Relaxed structures from a DFT study of As on In's site in free-standing monolayer InSe

They can include metastable forms and reference structures, such as a clean host or a free molecule. Learned potentials proposed many of the starting structures, and made any amorphous part.

A slab (AsIn71Se72), relaxed in HSE06:
144
Lattice="24.2335 0 0 -12.1167 20.9868 0 0 0 21" pbc="T T F"
Se 20.135 2.369 7.481
Se -2.04 5.9 7.543
Se 5.99 19.807 7.542
Se 12.083 2.333 7.639
Se 16.11 2.341 7.585
Se -0.019 2.388 7.562
Se 2.031 5.828 7.621
Se 14.11 5.848 7.625
Se 18.147 5.868 7.587
Se 0.006 9.343 7.625
Se -4.052 9.366 7.619
Se 16.14 9.36 7.641
Se 2.023 12.825 7.645
Se 4.03 16.313 7.623
Se 8.086 16.316 7.62
Se 1.981 19.816 7.617
Se 10.042 19.812 7.559
Se 4.052 2.24 7.744
Se 8.056 2.319 7.689
Se 6.052 5.804 7.685
Se 10.08 5.83 7.662
Se 4.049 9.319 7.663
Se 8.08 9.328 7.672
Se 12.11 9.346 7.662
Se -2.027 12.843 7.657
Se 6.073 12.824 7.663
Se 10.119 12.846 7.685
Se -6.069 12.862 7.674
Se 14.138 12.854 7.69
Se -4.071 16.343 7.716
Se -0.017 16.323 7.656
Se 12.205 16.36 7.745
Se -2.055 19.815 7.672
Se -8.124 16.391 7.819
Se -6.138 19.83 7.819
Se -10.199 19.882 7.947
In 20.121 0.033 8.722
In 22.149 3.549 8.724
In 16.122 0.007 8.839
In 18.14 3.521 8.803
In -0.006 6.998 8.846
In 20.175 7.025 8.841
In 6.054 17.496 8.844
In 10.106 17.492 8.849
In 12.092 0 8.894
In 24.002 0.135 8.91
In 2.024 3.491 8.851
In 10.078 3.497 8.918
In 14.107 3.51 8.868
In 4.035 6.987 8.917
In 8.069 6.993 8.926
In 12.101 7.007 8.903
In 16.132 7.018 8.87
In -6.069 10.518 8.896
In -2.021 10.501 8.884
In 2.023 10.494 8.897
In 6.062 10.493 8.922
In 10.097 10.505 8.926
In 14.129 10.514 8.92
In -4.041 14.001 8.939
In 0.003 13.991 8.905
In 4.042 13.991 8.897
In 8.086 14.002 8.916
In -2.027 17.49 8.938
In 2.014 17.489 8.882
In 6.048 3.478 8.962
In -8.081 14.01 8.967
In 12.13 14.012 8.963
In -4.054 20.983 8.966
In -6.06 17.492 9.052
In -10.109 17.531 9.189
In -8.118 20.979 9.188
In 20.135 0.081 11.506
In 22.115 3.514 11.508
In 16.166 0.009 11.64
In 2.075 3.44 11.641
In 18.139 3.52 11.605
In -0.004 6.968 11.645
In 20.194 6.986 11.642
In 6.082 17.509 11.642
In 10.174 17.472 11.639
As -12.083 20.969 11.609
In 12.145 -0.001 11.693
In 10.091 3.499 11.717
In 14.121 3.508 11.667
In 4.028 6.963 11.719
In 8.07 6.994 11.725
In 12.107 7.003 11.703
In 16.141 7.007 11.668
In -6.042 10.473 11.695
In -2.004 10.473 11.683
In 2.029 10.48 11.696
In 6.063 10.493 11.722
In 10.097 10.505 11.726
In 14.134 10.501 11.719
In -4.01 13.969 11.739
In 0.025 13.979 11.704
In 4.056 13.993 11.695
In 8.103 14.02 11.719
In -1.984 17.478 11.738
In 2.047 17.489 11.681
In 6.053 3.467 11.763
In -8.034 13.954 11.761
In 12.142 14.013 11.764
In -3.982 20.971 11.759
In -6.01 17.463 11.851
In -9.994 17.569 12.007
In -8.093 20.86 12.007
Se -0.111 2.165 12.662
Se 10.189 20.002 12.661
Se 20.166 2.35 12.845
Se 12.13 2.334 12.945
Se 16.159 2.34 12.891
Se -2.023 5.775 12.874
Se 1.974 5.757 12.922
Se 14.138 5.831 12.934
Se 18.171 5.825 12.892
Se -4.018 9.289 12.93
Se 0.01 9.283 12.926
Se 16.163 9.318 12.947
Se 4.084 16.34 12.925
Se 8.118 16.402 12.922
Se 2.066 19.826 12.928
Se 6.107 19.855 12.87
Se 4.017 2.349 13.036
Se 8.098 2.333 13.001
Se 6.051 5.826 12.983
Se 10.099 5.834 12.968
Se 4.035 9.307 12.959
Se 8.078 9.329 12.977
Se 12.116 9.327 12.969
Se -6.009 12.766 12.991
Se -1.977 12.788 12.961
Se 2.047 12.812 12.953
Se 6.076 12.843 12.958
Se 10.098 12.836 12.983
Se 14.147 12.811 13.003
Se -3.954 16.277 13.028
Se 0.056 16.309 12.96
Se 12.092 16.337 13.035
Se -1.941 19.811 12.99
Se -7.98 16.207 13.088
Se -5.906 19.798 13.088
Se -9.744 19.619 13.519

A slab (AsIn71Se72, charge -1, net moment 1 μB), relaxed in HSE06:
144
Lattice="24.2335 0 0 -12.1167 20.9868 0 0 0 21" pbc="T T F"
Se -0.018 2.392 7.544
Se 20.133 2.368 7.463
Se -2.041 5.903 7.527
Se 5.984 19.803 7.526
Se 10.036 19.806 7.542
Se 12.08 2.331 7.633
Se 16.108 2.339 7.576
Se 2.032 5.829 7.612
Se 14.108 5.846 7.618
Se 18.145 5.868 7.576
Se 0.003 9.346 7.615
Se -4.056 9.368 7.609
Se 16.138 9.359 7.633
Se -2.033 12.846 7.65
Se 2.018 12.826 7.637
Se -0.024 16.325 7.65
Se 4.024 16.312 7.615
Se 8.084 16.313 7.611
Se 1.976 19.815 7.609
Se 4.052 2.235 7.743
Se 8.054 2.317 7.685
Se 6.051 5.802 7.679
Se 10.079 5.829 7.656
Se 4.047 9.319 7.655
Se 8.078 9.327 7.665
Se 12.109 9.344 7.656
Se 6.069 12.822 7.655
Se 10.118 12.846 7.679
Se -6.074 12.864 7.668
Se 14.137 12.853 7.685
Se -4.078 16.346 7.714
Se 12.207 16.361 7.742
Se -2.061 19.815 7.668
Se -8.13 16.394 7.823
Se -6.145 19.831 7.823
Se -10.199 19.88 7.93
In 20.116 0.031 8.703
In 22.148 3.55 8.704
In 16.12 0.004 8.828
In 2.023 3.493 8.848
In 18.14 3.518 8.79
In -0.007 6.999 8.834
In 20.173 7.024 8.829
In 6.052 17.494 8.833
In 10.104 17.489 8.846
In 12.089 -0.001 8.888
In 23.996 0.137 8.879
In 10.076 3.496 8.914
In 14.106 3.508 8.861
In 4.034 6.987 8.912
In 8.067 6.993 8.919
In 12.099 7.006 8.897
In 16.131 7.017 8.861
In -6.071 10.518 8.888
In -2.024 10.502 8.875
In 2.021 10.495 8.889
In 6.059 10.493 8.916
In 10.094 10.505 8.919
In 14.127 10.513 8.914
In -4.046 14.002 8.934
In -0.001 13.992 8.898
In 4.038 13.99 8.888
In 8.082 14 8.911
In -2.032 17.49 8.935
In 2.009 17.488 8.875
In 6.046 3.477 8.958
In -8.085 14.01 8.964
In 12.128 14.012 8.957
In -4.058 20.983 8.965
In -6.065 17.493 9.055
In -10.116 17.539 9.19
In -8.13 20.977 9.19
In 20.138 0.074 11.489
In 22.123 3.509 11.49
In 16.167 0.007 11.632
In 2.071 3.451 11.642
In 18.143 3.516 11.594
In -0.004 6.969 11.635
In 20.195 6.983 11.632
In 6.079 17.506 11.635
In 10.163 17.468 11.64
As -12.087 20.969 11.571
In 12.142 -0.001 11.689
In 10.091 3.497 11.716
In 14.122 3.506 11.661
In 4.024 6.968 11.718
In 8.069 6.992 11.721
In 12.107 7.001 11.699
In 16.141 7.004 11.661
In -6.045 10.472 11.689
In -2.007 10.474 11.676
In 2.026 10.481 11.69
In 6.058 10.494 11.719
In 10.096 10.503 11.721
In 14.134 10.499 11.715
In -4.015 13.97 11.737
In 0.02 13.98 11.7
In 4.053 13.992 11.69
In 8.095 14.018 11.717
In -1.989 17.479 11.737
In 2.042 17.488 11.677
In 6.052 3.466 11.761
In -8.039 13.952 11.758
In 12.142 14.013 11.76
In -3.986 20.973 11.759
In -6.016 17.465 11.855
In -10.002 17.576 12.012
In -8.105 20.861 12.012
Se -0.104 2.163 12.637
Se 10.191 19.995 12.636
Se 20.173 2.344 12.827
Se 12.132 2.333 12.942
Se 16.162 2.338 12.882
Se -2.022 5.77 12.86
Se 1.972 5.77 12.922
Se 14.139 5.829 12.929
Se 18.173 5.821 12.882
Se -4.021 9.286 12.921
Se 0.005 9.285 12.918
Se 16.162 9.314 12.942
Se 2.042 12.813 12.947
Se 4.079 16.34 12.918
Se 8.106 16.395 12.921
Se 2.064 19.826 12.921
Se 6.109 19.853 12.859
Se 8.098 2.333 13.001
Se 4.015 2.351 13.032
Se 6.05 5.826 12.977
Se 10.099 5.832 12.964
Se 4.031 9.31 12.956
Se 8.076 9.329 12.971
Se 12.115 9.325 12.964
Se -6.013 12.765 12.988
Se -1.982 12.788 12.956
Se 6.069 12.841 12.956
Se 10.096 12.835 12.976
Se 14.145 12.808 13.001
Se -3.959 16.277 13.028
Se 0.051 16.309 12.956
Se 12.088 16.335 13.031
Se -1.944 19.812 12.988
Se -7.987 16.205 13.087
Se -5.91 19.801 13.087
Se -9.742 19.616 13.537

A slab (AsIn71Se72, charge -1, net moment 1 μB), relaxed in HSE06:
144
Lattice="24.2335 0 0 -12.1167 20.9868 0 0 0 21" pbc="T T F"
Se -10.005 19.758 7.438
Se -8.029 16.268 7.517
Se 12.075 16.287 7.527
Se 8.056 2.339 7.64
Se 12.122 2.332 7.638
Se 6.037 5.818 7.65
Se 10.089 5.819 7.627
Se 14.144 5.815 7.634
Se -4.018 9.296 7.644
Se 4.02 9.306 7.644
Se 8.062 9.306 7.618
Se 12.112 9.305 7.603
Se 16.167 9.301 7.616
Se -6.036 12.793 7.589
Se -2.005 12.802 7.629
Se 2.019 12.809 7.637
Se 6.045 12.81 7.611
Se 10.079 12.799 7.584
Se 14.139 12.796 7.573
Se -4.014 16.31 7.589
Se 0.014 16.32 7.621
Se 4.046 16.326 7.631
Se 8.063 16.311 7.604
Se -6.025 19.823 7.564
Se -2.003 19.826 7.62
Se 2.044 19.828 7.642
Se 10.104 19.8 7.643
Se 16.188 2.332 7.668
Se 3.962 2.38 7.707
Se 18.194 5.806 7.667
Se 0 9.285 7.685
Se 6.098 19.834 7.665
Se -0.011 2.268 7.807
Se 20.265 2.346 7.777
Se -1.995 5.747 7.806
Se 1.991 5.764 7.78
In 14.147 17.44 8.694
In 14.138 10.475 8.846
In 12.111 13.976 8.811
In 16.167 13.965 8.817
In -6.054 17.484 8.805
In -8.079 20.968 8.799
In 6.028 3.492 8.916
In 10.089 3.49 8.884
In 14.15 3.487 8.897
In 4.025 6.982 8.934
In 8.062 6.98 8.885
In 12.116 6.981 8.872
In 16.169 6.976 8.892
In 20.201 6.977 8.943
In -6.045 10.471 8.867
In -2.014 10.476 8.909
In 2.015 10.48 8.911
In 6.045 10.481 8.874
In 10.089 10.477 8.852
In -4.033 13.98 8.851
In 0.005 13.988 8.88
In 4.04 13.989 8.877
In 8.071 13.984 8.853
In -2.011 17.488 8.861
In 2.03 17.49 8.884
In 6.073 17.491 8.892
In 10.093 17.464 8.875
In -11.987 20.793 8.866
In -4.037 20.982 8.868
In 0.015 20.984 8.886
In 4.071 20.982 8.913
In 18.204 3.488 8.957
In 0.002 6.98 9.022
In 8.121 20.974 8.98
In 1.956 3.444 9.132
In -1.969 3.437 9.165
As 0.347 0.264 11.465
In 14.094 17.421 11.481
In 4.035 0.028 11.587
In 10.092 10.488 11.649
In 14.131 10.49 11.644
In -4.05 14.004 11.649
In 12.103 13.988 11.609
In 16.142 14 11.616
In -6.076 17.5 11.605
In 8.06 -0.001 11.669
In 12.118 -0.001 11.684
In 6.015 3.496 11.715
In 10.085 3.491 11.683
In 14.141 3.49 11.696
In -4.061 7.044 11.734
In 4.035 7.028 11.726
In 8.066 6.986 11.683
In 12.112 6.988 11.671
In 16.157 6.99 11.69
In -6.071 10.516 11.665
In -2.026 10.511 11.709
In 2.02 10.51 11.711
In 6.059 10.511 11.671
In -0.002 14.006 11.679
In 4.044 14.004 11.676
In 8.081 14.01 11.65
In -2.026 17.496 11.66
In 2.024 17.497 11.683
In 6.078 17.5 11.693
In 10.102 17.566 11.673
In 4.066 20.984 11.713
In 18.202 3.495 11.754
In 0.003 7.016 11.821
In 8.166 20.966 11.78
In -1.913 3.504 11.993
In 1.852 3.451 11.95
Se -10.214 19.812 12.63
Se 12.136 16.311 12.849
Se -8.117 16.35 12.831
Se 8.068 2.323 12.932
Se 12.107 2.33 12.937
Se 10.096 5.827 12.93
Se 14.125 5.832 12.936
Se 8.081 9.331 12.917
Se 12.114 9.33 12.907
Se 16.143 9.342 12.915
Se 6.071 12.842 12.919
Se 10.102 12.823 12.888
Se 14.128 12.831 12.871
Se -6.083 12.859 12.899
Se -2.036 12.864 12.929
Se 2.02 12.858 12.938
Se -4.067 16.34 12.887
Se -0.011 16.339 12.926
Se 4.041 16.33 12.932
Se 8.096 16.316 12.917
Se -6.09 19.807 12.886
Se -2.032 19.821 12.92
Se 2.016 19.823 12.941
Se 10.196 19.827 12.912
Se 4.039 2.275 12.967
Se 16.143 2.33 12.967
Se 20.168 2.316 13.039
Se 6.064 5.833 12.961
Se 2.071 5.924 13.033
Se 18.153 5.851 12.98
Se -2.085 5.959 13.045
Se -4.073 9.396 12.963
Se -0.004 9.4 12.996
Se 4.06 9.379 12.96
Se 6.066 19.811 12.965
Se -0.027 2.792 13.562

A slab (AsIn71Se72, charge -2), relaxed in HSE06:
144
Lattice="24.2335 0 0 -12.1167 20.9868 0 0 0 21" pbc="T T F"
Se -9.969 19.749 7.355
Se -8.043 16.282 7.509
Se -6.001 19.817 7.509
Se 8.074 2.339 7.586
Se 12.141 2.333 7.611
Se 3.981 2.365 7.612
Se 6.042 5.832 7.587
Se 10.1 5.826 7.588
Se 14.152 5.816 7.617
Se -4.025 9.304 7.619
Se -0.002 9.304 7.644
Se 4.03 9.339 7.593
Se 8.068 9.321 7.588
Se 12.116 9.315 7.586
Se 16.165 9.304 7.605
Se -6.047 12.804 7.574
Se -2.003 12.808 7.602
Se 2.03 12.827 7.617
Se 6.059 12.839 7.598
Se 10.084 12.817 7.585
Se 14.129 12.813 7.571
Se -4.007 16.309 7.557
Se 0.031 16.327 7.604
Se 4.075 16.345 7.646
Se 12.041 16.32 7.594
Se -1.98 19.825 7.583
Se 2.075 19.829 7.634
Se 16.207 2.329 7.672
Se -0.022 2.362 7.662
Se 2.006 5.844 7.674
Se 18.197 5.792 7.663
Se 8.107 16.358 7.692
Se 10.17 19.834 7.744
Se -2.003 5.751 7.8
Se 6.162 19.852 7.761
Se 20.277 2.308 7.851
In -10.091 17.483 8.696
In -8.071 20.97 8.75
In 6.019 3.493 8.838
In 10.095 3.492 8.841
In 8.058 6.981 8.838
In 12.118 6.984 8.846
In -6.044 10.479 8.85
In 6.046 10.498 8.842
In 10.088 10.488 8.835
In 14.138 10.485 8.834
In -8.074 13.983 8.809
In -4.031 13.983 8.825
In 12.106 13.992 8.831
In -6.048 17.495 8.771
In -2.005 17.49 8.83
In -11.856 20.949 8.797
In -4.027 20.982 8.818
In 16.208 0 8.935
In 14.164 3.486 8.883
In -4.032 6.985 8.929
In 4.034 7.009 8.894
In 16.176 6.974 8.879
In -2.01 10.477 8.882
In 2.018 10.483 8.877
In 0.008 13.991 8.857
In 4.049 14 8.872
In 8.08 13.998 8.868
In 2.044 17.495 8.881
In 0.033 20.984 8.858
In 1.97 3.521 9.017
In 18.218 3.482 8.982
In 0.013 6.992 8.996
In 6.087 17.5 8.961
In 10.118 17.529 9.024
In 8.197 20.966 9.131
In -1.926 3.434 9.171
As 0.444 0.446 11.347
In 14.059 17.492 11.484
In -8.069 20.954 11.54
In 5.982 3.488 11.636
In 10.076 3.491 11.639
In 8.047 6.973 11.635
In 12.108 6.988 11.644
In -6.074 10.527 11.647
In 6.036 10.488 11.639
In 10.085 10.486 11.632
In 14.129 10.497 11.631
In -4.048 13.995 11.623
In 12.093 14 11.628
In 16.126 14.027 11.607
In -6.067 17.497 11.571
In -2.032 17.494 11.629
In -4.055 20.984 11.619
In 14.143 3.49 11.682
In 3.972 6.985 11.691
In 16.16 6.988 11.678
In -4.062 7.05 11.717
In -2.016 10.49 11.683
In 2.014 10.486 11.68
In -0.008 13.996 11.655
In 4.035 13.992 11.672
In 8.057 13.98 11.66
In 2.016 17.492 11.681
In -0.002 20.984 11.655
In 4.048 20.98 11.73
In 1.747 2.974 11.765
In 18.21 3.483 11.778
In 0.056 6.954 11.798
In 6.064 17.492 11.761
In 10.063 17.616 11.842
In 8.234 20.903 11.948
In -1.891 3.476 12.015
Se -10.249 19.9 12.585
Se -8.129 16.387 12.8
Se 4.055 2.221 12.896
Se 8.052 2.327 12.867
Se 12.094 2.331 12.904
Se 2.072 5.79 12.922
Se 6.052 5.815 12.895
Se 10.087 5.825 12.888
Se 14.117 5.836 12.916
Se 8.07 9.314 12.879
Se 12.112 9.326 12.885
Se 16.142 9.345 12.897
Se -4.079 9.409 12.943
Se 4.049 9.353 12.922
Se 2.005 12.838 12.913
Se 6.046 12.802 12.913
Se 10.097 12.805 12.892
Se 14.131 12.831 12.869
Se -6.092 12.874 12.876
Se -2.039 12.85 12.9
Se -4.064 16.329 12.858
Se -0.028 16.33 12.904
Se 12.158 16.306 12.879
Se -6.05 19.787 12.859
Se -2.037 19.821 12.884
Se 1.984 19.818 12.939
Se 16.126 2.336 12.976
Se 18.15 5.86 12.975
Se -2.087 5.97 13.002
Se -0.003 9.372 12.957
Se 8.047 16.239 12.966
Se 4.003 16.305 12.951
Se 5.999 19.807 13.011
Se 20.17 2.331 13.075
Se 9.947 19.651 13.351
Se -0.018 2.934 13.645

A slab (AsIn71Se72, charge -2), relaxed in HSE06:
144
Lattice="24.2335 0 0 -12.1167 20.9868 0 0 0 21" pbc="T T F"
Se 9.966 19.75 7.351
Se 8.043 16.282 7.507
Se 6 19.817 7.505
Se 12.093 2.333 7.608
Se 16.161 2.34 7.585
Se 20.254 2.367 7.605
Se 10.082 5.816 7.613
Se 14.135 5.826 7.584
Se 18.193 5.834 7.584
Se -4.029 9.338 7.591
Se 0.002 9.303 7.641
Se 4.024 9.304 7.616
Se 8.069 9.305 7.601
Se 12.119 9.316 7.581
Se 16.166 9.322 7.585
Se -6.058 12.84 7.595
Se -2.029 12.827 7.616
Se 2.003 12.809 7.6
Se 6.047 12.804 7.571
Se 10.105 12.814 7.568
Se 14.15 12.818 7.581
Se -4.075 16.346 7.644
Se -0.031 16.328 7.603
Se 4.007 16.309 7.556
Se 12.192 16.323 7.591
Se -2.075 19.83 7.632
Se 1.98 19.826 7.582
Se 8.027 2.33 7.669
Se 0.023 2.362 7.657
Se -2.005 5.844 7.673
Se 6.037 5.793 7.658
Se -8.107 16.36 7.693
Se -10.167 19.836 7.738
Se 2.002 5.75 7.798
Se -6.163 19.853 7.761
Se 3.955 2.309 7.85
In 10.09 17.483 8.694
In 8.067 20.974 8.744
In 14.138 3.493 8.839
In 18.217 3.494 8.833
In 12.116 6.985 8.842
In 16.176 6.981 8.834
In -6.045 10.499 8.839
In 6.044 10.48 8.846
In 10.097 10.486 8.83
In 14.146 10.489 8.832
In 4.031 13.983 8.824
In 8.073 13.983 8.806
In 12.128 13.994 8.828
In 2.005 17.491 8.829
In 6.048 17.496 8.768
In 11.857 20.949 8.785
In 4.028 20.983 8.816
In 8.026 0.002 8.933
In 10.07 3.486 8.88
In -4.033 7.01 8.893
In 4.032 6.984 8.925
In 8.057 6.975 8.875
In -2.018 10.483 8.874
In 2.01 10.477 8.88
In -8.079 13.998 8.865
In -4.049 14 8.871
In -0.008 13.991 8.856
In -2.045 17.496 8.881
In -0.033 20.985 8.856
In -1.97 3.52 9.013
In 6.016 3.484 8.979
In -0.014 6.994 8.994
In -10.117 17.531 9.021
In -6.085 17.501 8.961
In -8.198 20.967 9.13
In 1.923 3.434 9.171
As 23.803 0.441 11.337
In 10.173 17.495 11.482
In 8.063 20.957 11.535
In 14.159 3.491 11.636
In 18.255 3.489 11.631
In 12.127 6.988 11.639
In 16.188 6.973 11.632
In -6.035 10.488 11.636
In 6.074 10.527 11.644
In 10.105 10.498 11.627
In 14.149 10.487 11.629
In 4.048 13.996 11.621
In 8.107 14.028 11.605
In 12.141 14.002 11.625
In 2.031 17.495 11.628
In 6.068 17.497 11.568
In 4.057 20.984 11.617
In 10.092 3.491 11.679
In -3.969 6.983 11.69
In 8.074 6.989 11.673
In 4.063 7.051 11.712
In -2.013 10.487 11.677
In 2.016 10.49 11.681
In -8.056 13.981 11.658
In -4.035 13.993 11.671
In 0.008 13.997 11.654
In -2.017 17.493 11.68
In -4.047 20.981 11.728
In 0.003 20.985 11.653
In 22.499 2.962 11.758
In 6.026 3.485 11.774
In -0.055 6.954 11.797
In -6.064 17.493 11.76
In -10.065 17.62 11.838
In -8.234 20.903 11.946
In 1.888 3.477 12.016
Se 10.247 19.907 12.572
Se 8.128 16.387 12.798
Se 20.185 2.224 12.889
Se 12.14 2.333 12.901
Se 16.185 2.328 12.863
Se -2.069 5.782 12.914
Se 10.117 5.838 12.912
Se 14.148 5.826 12.885
Se 18.182 5.815 12.892
Se 8.092 9.346 12.892
Se 12.123 9.326 12.881
Se 16.164 9.315 12.875
Se -4.048 9.352 12.919
Se 4.079 9.409 12.939
Se -6.045 12.801 12.911
Se -2.005 12.838 12.911
Se 10.104 12.832 12.865
Se 14.137 12.806 12.889
Se 2.039 12.85 12.899
Se 6.092 12.874 12.874
Se 0.028 16.331 12.903
Se 4.065 16.33 12.856
Se 12.074 16.309 12.875
Se -1.983 19.819 12.938
Se 2.038 19.823 12.882
Se 6.051 19.787 12.858
Se 8.108 2.337 12.973
Se 6.084 5.862 12.971
Se 2.088 5.972 12.999
Se 0.003 9.372 12.955
Se -8.048 16.24 12.962
Se -4.003 16.305 12.95
Se -5.998 19.809 13.009
Se 4.063 2.333 13.069
Se -9.94 19.649 13.354
Se 0.019 2.939 13.649

A slab (AsIn71Se72, charge +2), relaxed in rev-vdW-DF2:
144
Lattice="24.2958 0 0 -12.1479 21.0408 0 0 0 21" pbc="T T F"
Se 4.099 2.367 7.738
Se 20.196 2.367 7.738
Se 12.148 16.307 7.738
Se 8.12 2.338 7.847
Se 16.175 2.338 7.847
Se 0 2.455 7.828
Se -2.036 5.886 7.8
Se 2.035 5.886 7.8
Se 6.084 5.864 7.847
Se 18.211 5.864 7.847
Se 0 9.365 7.844
Se 10.111 12.839 7.847
Se 14.184 12.84 7.847
Se -8.069 16.335 7.8
Se 8.068 16.336 7.8
Se -4.038 16.358 7.845
Se 4.037 16.358 7.844
Se -10.022 19.813 7.829
Se 10.021 19.813 7.827
Se -6.033 19.861 7.8
Se 6.033 19.861 7.8
Se 12.148 2.336 7.859
Se 10.127 5.847 7.861
Se 14.168 5.847 7.861
Se 12.148 9.347 7.861
Se -4.053 9.364 7.856
Se 4.052 9.364 7.856
Se 8.096 9.353 7.859
Se 16.199 9.353 7.859
Se -6.066 12.85 7.856
Se 6.065 12.85 7.856
Se -2.022 12.86 7.855
Se 2.021 12.86 7.855
Se 0 16.362 7.855
Se -2.013 19.869 7.856
Se 2.012 19.869 7.856
In -0.001 0 8.578
In 8.125 0.002 9.137
In 16.17 0.002 9.137
In 4.16 0.068 9.051
In 20.136 0.068 9.051
In 6.113 3.53 9.114
In 18.182 3.53 9.114
In 2.138 3.569 9.05
In 22.157 3.569 9.051
In 0 7.033 9.111
In 4.064 7.036 9.136
In 20.231 7.036 9.136
In -2.025 10.529 9.148
In 2.024 10.529 9.148
In -4.042 14.023 9.148
In 4.041 14.023 9.148
In 8.087 14.003 9.137
In 12.147 13.982 9.114
In 16.208 14.003 9.136
In 10.127 17.405 9.051
In 14.169 17.404 9.051
In -6.058 17.525 9.112
In -2.017 17.53 9.148
In 2.017 17.53 9.148
In 6.057 17.525 9.112
In 12.148 0.005 9.159
In 10.139 3.516 9.154
In 14.157 3.516 9.154
In 8.114 7.023 9.154
In 12.148 7.014 9.159
In 16.181 7.023 9.153
In 6.078 10.518 9.159
In 10.123 10.503 9.154
In 14.172 10.503 9.154
In 18.217 10.518 9.159
In 0 14.027 9.152
As -0.001 0 11.709
In 4.122 0.09 11.842
In 20.174 0.09 11.842
In 2.139 3.525 11.841
In 22.156 3.525 11.842
In 10.165 17.427 11.842
In 14.13 17.426 11.842
In 16.2 0.003 11.95
In 6.107 3.527 11.93
In 18.188 3.526 11.93
In 0 7.012 11.917
In 4.05 7.01 11.95
In 20.245 7.01 11.95
In 8.102 14.029 11.95
In 12.147 13.988 11.93
In 16.193 14.029 11.95
In -6.076 17.535 11.917
In 6.076 17.535 11.917
In 8.095 0.003 11.95
In 12.147 0.004 11.969
In 10.135 3.513 11.962
In 14.16 3.513 11.962
In 8.109 7.021 11.962
In 12.147 7.014 11.969
In 16.186 7.021 11.962
In -2.024 10.522 11.956
In 2.023 10.522 11.956
In 6.077 10.519 11.969
In 10.122 10.507 11.962
In 14.173 10.507 11.962
In 18.218 10.519 11.969
In -4.048 14.028 11.956
In 0 14.027 11.961
In 4.047 14.028 11.956
In -2.025 17.532 11.956
In 2.024 17.532 11.956
Se 0 2.108 12.932
Se -10.324 19.987 12.932
Se 10.323 19.988 12.933
Se 4.054 2.341 13.23
Se 8.091 2.336 13.238
Se 16.204 2.337 13.238
Se 20.241 2.341 13.23
Se -1.996 5.78 13.213
Se 1.995 5.78 13.213
Se 6.068 5.839 13.238
Se 18.226 5.839 13.238
Se -4.041 9.336 13.247
Se 0 9.323 13.235
Se 4.04 9.336 13.247
Se -6.084 12.874 13.247
Se 6.083 12.874 13.247
Se 10.125 12.865 13.239
Se 14.17 12.866 13.238
Se -8.14 16.423 13.213
Se -4.075 16.38 13.235
Se 4.074 16.38 13.235
Se 8.14 16.423 13.213
Se 12.147 16.359 13.23
Se -6.145 19.879 13.213
Se -2.043 19.872 13.248
Se 2.042 19.872 13.247
Se 6.144 19.879 13.213
Se 12.148 2.337 13.262
Se 10.12 5.843 13.259
Se 14.175 5.843 13.259
Se 8.097 9.352 13.262
Se 12.148 9.355 13.259
Se 16.198 9.352 13.262
Se -2.028 12.857 13.251
Se 2.027 12.857 13.251
Se 0 16.369 13.251
